Relaxed structures: R-3m PdCoO2(01-12) on Im-3m W(110)

5 cells of PdCoO2(01-12) on 12 of W(110), with [4-3-11] along [1-1-1]; the film is strained by +0.4% and −2.4% in the plane and +0.9% along its normal. The learned potential PET-MAD placed the film on the substrate, for up to three pairs of terminations. DFT then relaxed up to 6 Å on each side of the interface, with the rest of the substrate held and the rest of the film rigid, and the same atoms of each slab alone.

The interface (25 Co, 50 O, 25 Pd and 72 W atoms), relaxed in r2SCAN+rVV10:
172
Lattice="-8.2069 0 0 0.9119 -10.3168 0 0 0 38.4" pbc="T T F"
W -6.382 -9.024 7.459
W -3.647 -9.024 7.459
W -0.911 -9.024 7.459
W -7.294 -6.445 7.459
W -4.559 -6.445 7.459
W -1.823 -6.445 7.459
W -5.47 -3.866 7.459
W -2.735 -3.866 7.459
W 0.001 -3.866 7.459
W -6.382 -1.287 7.459
W -3.647 -1.287 7.459
W -0.911 -1.287 7.459
W -7.294 -10.315 9.61
W -4.558 -10.315 9.61
W -1.822 -10.315 9.61
W -5.47 -7.736 9.61
W -2.734 -7.736 9.61
W 0.001 -7.736 9.61
W -6.382 -5.157 9.61
W -3.646 -5.157 9.61
W -0.911 -5.157 9.61
W -7.294 -2.578 9.61
W -4.558 -2.578 9.61
W -1.823 -2.578 9.61
W -6.383 -9.027 11.838
W -3.647 -9.027 11.838
W -0.912 -9.027 11.838
W -7.295 -6.448 11.838
W -4.559 -6.448 11.838
W -1.824 -6.448 11.838
W -5.471 -3.869 11.838
W -2.736 -3.869 11.838
W 0 -3.869 11.838
W -6.383 -1.29 11.838
W -3.647 -1.29 11.838
W -0.912 -1.29 11.838
W -7.292 -10.311 14.079
W -4.553 -10.313 14.078
W -1.816 -10.313 14.081
W -5.471 -7.739 14.073
W -2.733 -7.739 14.086
W -0.005 -7.739 14.075
W -6.384 -5.159 14.069
W -3.648 -5.159 14.069
W -0.919 -5.157 14.071
W -7.292 -2.58 14.07
W -4.556 -2.58 14.069
W -1.818 -2.576 14.067
W -6.377 -9.011 16.296
W -3.637 -9.026 16.331
W -4.572 -6.457 16.301
W -1.83 -6.453 16.326
W -7.307 -6.436 16.282
W -5.476 -3.865 16.287
W -2.728 -3.878 16.311
W -0.005 -3.868 16.283
W -6.37 -1.271 16.309
W -3.62 -1.283 16.293
W -0.892 -1.293 16.313
W -0.906 -9.021 16.353
W -7.235 -10.296 18.547
W -4.541 -10.309 18.539
W -5.522 -7.722 18.491
W -0.004 -7.647 18.529
W -6.402 -5.176 18.503
W -3.672 -5.207 18.457
W -0.87 -5.119 18.52
W -4.518 -2.557 18.466
W -1.793 -2.586 18.54
W -7.286 -2.545 18.505
W -2.761 -0.11 18.498
W -2.774 -7.733 18.579
O -4.902 -4.263 20.011
O -1.296 -8.363 20.099
O -3.103 -6.359 20.216
O -6.815 -2.253 20.417
O -0.404 -0.132 20.453
Co -1.273 -6.568 20.78
Co -3.084 -4.489 20.817
Co -4.994 -2.461 20.832
Pd -2.773 -9.697 20.89
Co 0.53 -8.645 20.857
Pd -0.025 -3.557 20.914
Co -6.823 -0.42 20.876
Pd -4.538 -7.635 20.954
Pd -6.315 -5.579 21.019
Pd -1.852 -1.423 20.966
O -3.26 -2.754 21.447
O -5.967 -8.957 21.479
O 0.419 -6.884 21.476
O -1.41 -4.848 21.471
O -5.079 -0.724 21.466
O 0.061 -9.028 22.75
O -1.76 -6.98 22.728
O -3.582 -4.906 22.712
O -5.415 -2.862 22.795
O -7.229 -0.781 22.775
Pd -1.35 -10.315 23.322
Co -6.368 -9.301 23.302
Pd -3.155 -8.264 23.323
Co 0.01 -7.239 23.288
Pd -4.971 -6.201 23.326
Co -1.813 -5.187 23.288
Pd -6.82 -4.132 23.346
Co -3.638 -3.116 23.289
Pd -0.436 -2.075 23.314
Co -5.459 -1.058 23.305
O -4.588 -9.567 23.845
O -6.412 -7.498 23.847
O -0.04 -5.443 23.844
O -1.857 -3.383 23.835
O -3.679 -1.316 23.844
O -6.741 -9.631 25.126
O -0.358 -7.568 25.122
O -2.184 -5.506 25.119
O -4.002 -3.444 25.12
O -5.828 -1.378 25.128
Co -4.964 -9.895 25.667
Pd -1.772 -8.867 25.666
Co -6.787 -7.832 25.667
Pd -3.596 -6.804 25.666
Co -0.404 -5.768 25.667
Pd -5.42 -4.74 25.666
Co -2.228 -3.705 25.667
Pd -7.243 -2.677 25.666
Co -4.052 -1.642 25.667
Pd -0.86 -0.614 25.666
O -3.188 -10.161 26.212
O -5.012 -8.098 26.212
O -6.835 -6.035 26.212
O -0.452 -3.971 26.212
O -2.276 -1.908 26.212
O -5.329 -10.217 27.492
O -7.153 -8.154 27.492
O -0.77 -6.09 27.492
O -2.593 -4.027 27.492
O -4.417 -1.964 27.492
Pd -0.36 -9.45 28.018
Co -5.381 -8.421 28.047
Pd -2.184 -7.387 28.018
Co -7.205 -6.358 28.047
Pd -4.008 -5.323 28.018
Co -0.822 -4.295 28.047
Pd -5.832 -3.26 28.018
Co -2.646 -2.232 28.047
Pd -7.655 -1.197 28.018
Co -4.47 -0.168 28.047
O -3.604 -8.686 28.567
O -5.428 -6.622 28.567
O -7.251 -4.559 28.567
O -0.868 -2.496 28.567
O -2.692 -0.432 28.567
O -5.724 -8.723 29.907
O -7.548 -6.66 29.907
O -1.164 -4.596 29.907
O -2.988 -2.533 29.907
O -4.812 -0.47 29.907
Pd -7.178 -10.058 30.35
Co -3.886 -8.931 30.369
Pd -0.794 -7.994 30.35
Co -5.71 -6.868 30.369
Pd -2.618 -5.931 30.35
Co -7.534 -4.805 30.369
Pd -4.442 -3.868 30.35
Co -1.15 -2.741 30.369
Pd -6.266 -1.804 30.35
Co -2.974 -0.678 30.369
O -2.186 -9.265 30.929
O -4.01 -7.201 30.929
O -5.833 -5.138 30.929
O -7.657 -3.075 30.929
O -1.274 -1.011 30.929

The strained slab of R-3m PdCoO2(01-12) alone (25 Co, 50 O and 25 Pd atoms), relaxed in r2SCAN+rVV10:
100
Lattice="-8.2069 0 0 0.9119 -10.3168 0 0 0 24" pbc="T T F"
O -1.342 -8.447 6.755
O -3.166 -6.384 6.755
O -4.989 -4.321 6.756
O -6.813 -2.257 6.756
O -0.43 -0.194 6.755
Pd -2.734 -9.717 7.321
Co 0.365 -8.774 7.305
Pd -4.558 -7.654 7.321
Co -1.459 -6.711 7.305
Pd -6.382 -5.591 7.321
Co -3.283 -4.647 7.305
Pd 0.001 -3.527 7.321
Co -5.107 -2.584 7.304
Pd -1.823 -1.464 7.321
Co -6.93 -0.521 7.305
O -6.009 -8.987 7.782
O 0.374 -6.924 7.782
O -1.449 -4.861 7.782
O -3.273 -2.797 7.782
O -5.097 -0.734 7.782
O 0.076 -9.028 9.11
O -1.747 -6.964 9.11
O -3.571 -4.901 9.11
O -5.395 -2.837 9.11
O -7.219 -0.774 9.11
Co -6.351 -9.289 9.623
Pd -3.163 -8.26 9.645
Co 0.032 -7.226 9.623
Pd -4.987 -6.197 9.645
Co -1.792 -5.162 9.623
Pd -6.81 -4.133 9.645
Co -3.616 -3.099 9.623
Pd -0.427 -2.07 9.645
Co -5.44 -1.036 9.623
Pd -2.251 -0.007 9.645
O -4.575 -9.554 10.171
O -6.399 -7.49 10.171
O -0.016 -5.427 10.171
O -1.84 -3.364 10.171
O -3.663 -1.3 10.171
O -6.719 -9.613 11.461
O -0.335 -7.55 11.461
O -2.159 -5.486 11.461
O -3.983 -3.423 11.461
O -5.807 -1.359 11.461
Co -4.943 -9.877 12.001
Pd -1.751 -8.849 11.999
Co -6.767 -7.814 12.001
Pd -3.575 -6.786 11.999
Co -0.384 -5.75 12.001
Pd -5.399 -4.722 11.999
Co -2.207 -3.687 12.001
Pd -7.222 -2.659 11.999
Co -4.031 -1.624 12.001
Pd -0.839 -0.596 11.999
O -3.167 -10.143 12.546
O -4.991 -8.08 12.546
O -6.815 -6.017 12.546
O -0.431 -3.953 12.546
O -2.255 -1.89 12.546
O -5.308 -10.199 13.826
O -7.132 -8.136 13.826
O -0.749 -6.072 13.826
O -2.573 -4.009 13.826
O -4.396 -1.946 13.826
Pd -0.34 -9.432 14.352
Co -5.361 -8.403 14.38
Pd -2.163 -7.369 14.352
Co -7.184 -6.34 14.38
Pd -3.987 -5.305 14.352
Co -0.801 -4.277 14.38
Pd -5.811 -3.242 14.352
Co -2.625 -2.213 14.38
Pd -7.635 -1.179 14.352
Co -4.449 -0.15 14.38
O -3.583 -8.668 14.9
O -5.407 -6.604 14.9
O -7.23 -4.541 14.9
O -0.847 -2.478 14.9
O -2.671 -0.414 14.9
O -5.703 -8.705 16.24
O -7.527 -6.642 16.24
O -1.144 -4.578 16.24
O -2.967 -2.515 16.24
O -4.791 -0.452 16.24
Pd -7.157 -10.04 16.684
Co -3.865 -8.913 16.703
Pd -0.774 -7.976 16.684
Co -5.689 -6.85 16.703
Pd -2.598 -5.913 16.684
Co -7.513 -4.787 16.703
Pd -4.421 -3.85 16.684
Co -1.13 -2.723 16.703
Pd -6.245 -1.786 16.684
Co -2.953 -0.66 16.703
O -2.165 -9.247 17.263
O -3.989 -7.183 17.263
O -5.812 -5.12 17.263
O -7.636 -3.057 17.263
O -1.253 -0.993 17.263
